Relaxed structures from a DFT study of Re on Mo's site beside an adatom of H in free-standing monolayer 2H-MoSe2

They can include metastable forms and reference structures, such as a clean host or a free molecule. Learned potentials proposed many of the starting structures, and made any amorphous part.

A slab (HMo35ReSe72, charge +1, net moment 1 μB), relaxed in rev-vdW-DF2:
109
Lattice="19.8217 0 0 -9.9108 17.1661 0 0 0 19" pbc="T T F"
Se 0.006 1.919 7.208
Se 3.315 1.914 7.214
Se 6.617 1.911 7.221
Se 9.918 1.91 7.232
Se 13.219 1.909 7.246
Se -1.656 4.753 7.244
Se 1.655 4.774 7.221
Se 4.963 4.775 7.22
Se 8.266 4.772 7.228
Se 11.566 4.77 7.238
Se 14.866 4.76 7.248
Se -3.307 7.622 7.242
Se -0.003 7.626 7.232
Se 3.307 7.632 7.228
Se 6.614 7.634 7.232
Se 9.914 7.632 7.238
Se 13.213 7.629 7.242
Se -4.963 10.49 7.241
Se -1.655 10.488 7.235
Se 1.655 10.492 7.235
Se 4.961 10.496 7.239
Se 8.263 10.493 7.247
Se 11.556 10.494 7.248
Se -6.623 13.355 7.244
Se -3.308 13.351 7.233
Se 0.003 13.353 7.235
Se 3.314 13.357 7.246
Se -8.246 16.212 7.208
Se -4.949 16.212 7.22
Se -1.648 16.214 7.228
Se 1.66 16.215 7.239
Se 16.51 1.882 7.27
Se 6.625 13.367 7.278
Se 9.885 13.357 7.269
Se 4.978 16.219 7.278
Se 8.27 16.219 7.314
Re 0.057 0.033 8.837
Mo 3.308 0.005 8.889
Mo 6.606 0.005 8.897
Mo 9.91 0.003 8.905
Mo 13.209 0.008 8.922
Mo 18.176 2.836 8.919
Mo 1.658 2.861 8.889
Mo 4.963 2.866 8.891
Mo 8.262 2.863 8.9
Mo 11.563 2.864 8.913
Mo 14.865 2.859 8.931
Mo 0.005 5.714 8.904
Mo 3.308 5.718 8.897
Mo 6.611 5.723 8.9
Mo 9.912 5.723 8.909
Mo 13.214 5.721 8.917
Mo 16.518 5.714 8.917
Mo -1.652 8.579 8.908
Mo 1.653 8.579 8.903
Mo 4.958 8.581 8.905
Mo 8.262 8.581 8.913
Mo 11.562 8.582 8.917
Mo 14.864 8.582 8.915
Mo -3.308 11.445 8.908
Mo -0.001 11.444 8.906
Mo 3.306 11.445 8.913
Mo 6.611 11.435 8.922
Mo 9.909 11.445 8.931
Mo 13.208 11.448 8.917
Mo -4.96 14.313 8.904
Mo -1.654 14.308 8.903
Mo 1.654 14.306 8.913
Mo 4.953 14.304 8.938
Mo 11.544 14.322 8.919
Mo 8.262 14.313 8.984
Mo 6.616 17.164 8.985
Se 0.017 1.875 10.554
Se 3.315 1.914 10.562
Se 6.609 1.912 10.57
Se 9.905 1.909 10.58
Se 13.203 1.914 10.599
Se 16.517 1.93 10.62
Se -1.641 4.759 10.583
Se 1.659 4.761 10.572
Se 4.96 4.767 10.57
Se 8.258 4.768 10.577
Se 11.559 4.77 10.587
Se 14.864 4.775 10.596
Se -3.301 7.627 10.586
Se 0.003 7.624 10.577
Se 3.304 7.622 10.574
Se 6.606 7.624 10.58
Se 9.911 7.625 10.588
Se 13.214 7.629 10.59
Se -4.955 10.493 10.586
Se -1.653 10.49 10.58
Se 1.649 10.485 10.579
Se 4.949 10.478 10.586
Se 8.259 10.477 10.599
Se 11.568 10.485 10.595
Se 3.291 13.344 10.597
Se 6.591 13.321 10.609
Se 9.93 13.339 10.621
Se -6.61 13.365 10.583
Se -3.307 13.356 10.577
Se -0.006 13.351 10.579
Se -8.277 16.243 10.553
Se -4.957 16.222 10.572
Se -1.657 16.216 10.574
Se 1.638 16.213 10.586
Se 4.921 16.213 10.609
Se 8.172 16.161 10.787
H 7.141 15.562 11.792

A slab (HMo35ReSe72, charge -1, net moment 1 μB), relaxed in HSE06:
109
Lattice="19.6876 0 0 -9.8438 17.05 0 0 0 19" pbc="T T F"
Se -0.015 1.938 7.204
Se 3.288 1.9 7.22
Se 6.574 1.895 7.244
Se 4.927 4.747 7.244
Se 1.639 4.754 7.234
Se -8.174 16.069 7.203
Se -4.907 16.095 7.234
Se 9.855 1.896 7.268
Se 13.135 1.893 7.288
Se 16.399 1.859 7.316
Se -1.654 4.737 7.264
Se 8.21 4.74 7.26
Se 11.492 4.736 7.277
Se 14.768 4.726 7.288
Se -3.286 7.576 7.275
Se -0.004 7.585 7.26
Se 3.282 7.586 7.257
Se 6.569 7.586 7.266
Se 9.848 7.583 7.275
Se 13.124 7.577 7.28
Se -4.926 10.418 7.274
Se -1.643 10.419 7.267
Se 1.645 10.426 7.269
Se 4.927 10.431 7.275
Se 8.206 10.429 7.285
Se 11.477 10.426 7.286
Se -6.569 13.251 7.263
Se -3.278 13.256 7.26
Se 0.007 13.264 7.27
Se 3.293 13.269 7.288
Se 6.584 13.287 7.327
Se 9.81 13.272 7.314
Se -1.633 16.102 7.259
Se 1.653 16.103 7.277
Se 4.955 16.109 7.329
Se 8.2 16.102 7.329
Re 0.065 0.039 8.754
Mo 6.559 0 8.894
Mo 9.844 -0.001 8.915
Mo 13.118 0.003 8.937
Mo -1.636 2.843 8.911
Mo 1.636 2.846 8.861
Mo 4.924 2.844 8.88
Mo 8.203 2.843 8.904
Mo 11.487 2.844 8.925
Mo 14.765 2.84 8.947
Mo -3.279 5.684 8.925
Mo 0.002 5.682 8.899
Mo 3.278 5.681 8.893
Mo 6.563 5.683 8.903
Mo 9.844 5.684 8.918
Mo 13.127 5.684 8.928
Mo -4.921 8.526 8.925
Mo -1.642 8.526 8.915
Mo 1.64 8.525 8.908
Mo 4.92 8.526 8.912
Mo 8.206 8.526 8.923
Mo 11.485 8.527 8.927
Mo -6.561 11.37 8.924
Mo -3.282 11.367 8.915
Mo -0.002 11.367 8.915
Mo 3.282 11.365 8.925
Mo 6.561 11.359 8.935
Mo 9.841 11.366 8.944
Mo -8.201 14.212 8.909
Mo -4.923 14.213 8.899
Mo -1.642 14.21 8.909
Mo 1.639 14.21 8.926
Mo -6.562 17.045 8.861
Mo 4.916 14.205 8.96
Mo 8.196 14.243 9.015
Mo 6.591 17.026 9.017
Se 0.008 1.828 10.489
Se 3.273 1.891 10.51
Se 6.553 1.895 10.54
Se 1.641 4.716 10.535
Se 4.917 4.729 10.539
Se -8.257 16.143 10.488
Se -4.94 16.114 10.535
Se 9.834 1.896 10.56
Se 13.115 1.897 10.587
Se 16.425 1.922 10.6
Se -1.625 4.734 10.559
Se 8.196 4.733 10.555
Se 11.481 4.738 10.571
Se 14.769 4.745 10.58
Se -3.275 7.58 10.57
Se 0.004 7.572 10.554
Se 3.277 7.566 10.551
Se 6.559 7.57 10.558
Se 9.843 7.575 10.57
Se 13.126 7.58 10.574
Se -4.918 10.425 10.57
Se -1.642 10.42 10.563
Se 1.636 10.412 10.562
Se 4.914 10.407 10.573
Se 8.2 10.409 10.584
Se 11.493 10.418 10.578
Se 3.262 13.25 10.586
Se 6.545 13.229 10.602
Se -6.558 13.277 10.558
Se -3.286 13.268 10.554
Se -0.009 13.262 10.563
Se 9.876 13.262 10.597
Se -1.654 16.107 10.552
Se 1.626 16.102 10.575
Se 4.887 16.103 10.603
Se 8.081 16.03 10.867
H 7.017 15.416 11.797

A slab (HMo35ReSe72), relaxed in rev-vdW-DF2:
109
Lattice="19.8217 0 0 -9.9108 17.1661 0 0 0 19" pbc="T T F"
Se -0.008 1.94 7.174
Se 3.314 1.914 7.193
Se 6.618 1.909 7.214
Se 9.921 1.908 7.232
Se 13.225 1.907 7.247
Se -1.661 4.765 7.23
Se 1.653 4.781 7.206
Se 4.962 4.777 7.214
Se 8.267 4.773 7.228
Se 11.569 4.769 7.24
Se 14.87 4.756 7.25
Se -3.307 7.627 7.24
Se -0.003 7.633 7.227
Se 3.306 7.636 7.226
Se 6.613 7.638 7.233
Se 9.914 7.635 7.24
Se 13.214 7.63 7.244
Se -4.96 10.489 7.24
Se -1.652 10.49 7.234
Se 1.656 10.496 7.235
Se 4.96 10.5 7.24
Se 8.263 10.5 7.248
Se -6.615 13.346 7.231
Se -3.302 13.347 7.227
Se 0.007 13.352 7.235
Se 3.317 13.359 7.25
Se -8.235 16.189 7.176
Se -4.943 16.207 7.206
Se -1.645 16.212 7.226
Se 1.663 16.212 7.24
Se 16.514 1.873 7.274
Se 11.553 10.5 7.251
Se 6.629 13.378 7.289
Se 9.879 13.364 7.274
Se 4.99 16.219 7.288
Se 8.259 16.213 7.286
Re 0.056 0.035 8.76
Mo 3.303 -0.001 8.86
Mo 6.604 0.002 8.888
Mo 9.911 0 8.904
Mo 13.21 0.005 8.921
Mo -1.641 2.854 8.9
Mo 1.65 2.86 8.86
Mo 4.959 2.863 8.877
Mo 8.261 2.862 8.897
Mo 11.566 2.861 8.913
Mo 14.866 2.855 8.932
Mo -3.3 5.719 8.913
Mo 0.002 5.719 8.892
Mo 3.304 5.718 8.888
Mo 6.609 5.723 8.897
Mo 9.913 5.723 8.908
Mo 13.217 5.722 8.916
Mo -4.955 8.584 8.914
Mo -1.651 8.582 8.906
Mo 1.652 8.581 8.9
Mo 4.955 8.583 8.905
Mo 8.261 8.585 8.914
Mo 11.563 8.585 8.916
Mo -6.608 11.449 8.914
Mo -3.304 11.445 8.906
Mo 0 11.444 8.906
Mo 3.304 11.445 8.915
Mo 6.608 11.437 8.922
Mo 9.905 11.448 8.933
Mo -8.261 14.317 8.901
Mo -4.956 14.309 8.892
Mo -1.652 14.306 8.9
Mo 1.653 14.305 8.915
Mo 4.95 14.303 8.947
Mo 8.255 14.346 9.001
Mo 6.64 17.141 9.001
Se 0.006 1.841 10.514
Se 3.299 1.905 10.534
Se -8.313 16.252 10.513
Se 6.6 1.909 10.56
Se 9.905 1.908 10.576
Se 13.208 1.909 10.599
Se 16.535 1.931 10.612
Se 1.652 4.748 10.555
Se -1.637 4.761 10.573
Se 4.953 4.762 10.56
Se 8.255 4.766 10.573
Se 11.561 4.769 10.585
Se 14.87 4.773 10.592
Se -3.298 7.63 10.584
Se 0.004 7.622 10.571
Se 3.301 7.619 10.569
Se 6.604 7.624 10.576
Se 9.911 7.627 10.585
Se 13.216 7.63 10.588
Se -4.953 10.495 10.584
Se -1.652 10.49 10.578
Se 1.648 10.484 10.578
Se 4.948 10.479 10.588
Se 8.256 10.483 10.599
Se 11.569 10.492 10.592
Se 3.289 13.343 10.601
Se 6.591 13.322 10.614
Se -6.605 13.369 10.573
Se -3.308 13.358 10.571
Se -0.007 13.351 10.578
Se 9.94 13.354 10.614
Se -4.972 16.222 10.555
Se -1.661 16.216 10.569
Se 1.64 16.212 10.587
Se 4.922 16.214 10.613
Se 8.141 16.144 10.87
H 7.054 15.513 11.826

A slab (HMo35ReSe72, charge -1, net moment 1 μB), relaxed in rev-vdW-DF2:
109
Lattice="19.8217 0 0 -9.9108 17.1661 0 0 0 19" pbc="T T F"
Se 3.305 1.932 7.169
Se 6.613 1.908 7.198
Se 9.915 1.905 7.216
Se 13.216 1.906 7.23
Se 16.512 1.911 7.235
Se 1.637 4.747 7.226
Se -1.646 4.765 7.224
Se 4.953 4.775 7.211
Se 8.26 4.773 7.216
Se 11.567 4.771 7.225
Se 14.87 4.774 7.234
Se -3.302 7.63 7.237
Se -0.001 7.623 7.237
Se 3.3 7.627 7.225
Se 6.608 7.635 7.224
Se 9.913 7.637 7.231
Se 13.217 7.636 7.235
Se -4.958 10.499 7.24
Se -1.652 10.488 7.234
Se 1.654 10.487 7.23
Se 4.962 10.496 7.234
Se 8.262 10.502 7.235
Se 11.566 10.501 7.24
Se -3.309 13.347 7.227
Se 0.003 13.345 7.226
Se 3.313 13.35 7.236
Se 6.628 13.368 7.245
Se -8.245 16.178 7.194
Se -4.937 16.201 7.181
Se -1.643 16.204 7.208
Se 1.657 16.209 7.226
Se 4.955 16.204 7.22
Se -0.021 1.808 7.318
Se -6.632 13.363 7.265
Se 9.928 13.372 7.273
Se 8.305 16.242 7.31
Mo 3.305 0.015 8.787
Mo 16.46 0.018 8.912
Mo 1.683 2.841 8.892
Mo 4.956 2.855 8.868
Mo 8.259 2.861 8.88
Mo 11.559 2.861 8.894
Mo 14.859 2.867 8.905
Mo 18.123 2.893 8.919
Mo -3.291 5.722 8.908
Mo -0.002 5.71 8.906
Mo 3.298 5.713 8.89
Mo 6.605 5.721 8.888
Mo 9.91 5.721 8.894
Mo 13.214 5.725 8.902
Mo -4.952 8.588 8.908
Mo -1.65 8.583 8.908
Mo 1.654 8.581 8.902
Mo 4.955 8.58 8.898
Mo 8.255 8.587 8.901
Mo 11.564 8.587 8.906
Mo -6.607 11.441 8.921
Mo -3.3 11.447 8.907
Mo 0.004 11.44 8.902
Mo 3.304 11.44 8.903
Mo 9.911 11.438 8.913
Mo 6.611 11.45 8.911
Mo -4.952 14.317 8.896
Mo -1.652 14.305 8.891
Mo 1.651 14.303 8.898
Mo 4.96 14.311 8.911
Mo 8.263 14.304 8.941
Mo -3.299 17.164 8.867
Mo -0.004 17.163 8.889
Mo 3.308 17.156 8.901
Mo -8.264 14.365 8.979
Re -9.767 17.019 8.987
Se -0.002 1.856 10.542
Se 3.313 1.864 10.545
Se 6.603 1.901 10.541
Se -4.993 16.243 10.528
Se 9.902 1.906 10.559
Se 13.205 1.907 10.57
Se 16.498 1.913 10.591
Se 1.657 4.74 10.567
Se -1.647 4.777 10.6
Se 4.952 4.751 10.554
Se 8.254 4.762 10.559
Se 11.559 4.766 10.568
Se 14.864 4.774 10.576
Se -3.301 7.63 10.579
Se 0.006 7.624 10.575
Se 3.305 7.617 10.568
Se 6.604 7.622 10.567
Se 9.907 7.626 10.57
Se 13.215 7.63 10.576
Se -4.947 10.492 10.584
Se -1.647 10.492 10.579
Se 1.653 10.486 10.575
Se 4.955 10.486 10.574
Se 8.255 10.485 10.584
Se 11.562 10.487 10.589
Se 3.3 13.349 10.572
Se 9.899 13.329 10.613
Se -6.584 13.354 10.593
Se -3.303 13.365 10.569
Se -0.003 13.353 10.568
Se 6.602 13.353 10.597
Se -1.665 16.216 10.558
Se 1.644 16.213 10.566
Se 4.938 16.206 10.599
Se 8.249 16.239 10.579
Se -8.337 16.128 10.86
H 10.343 15.527 11.831
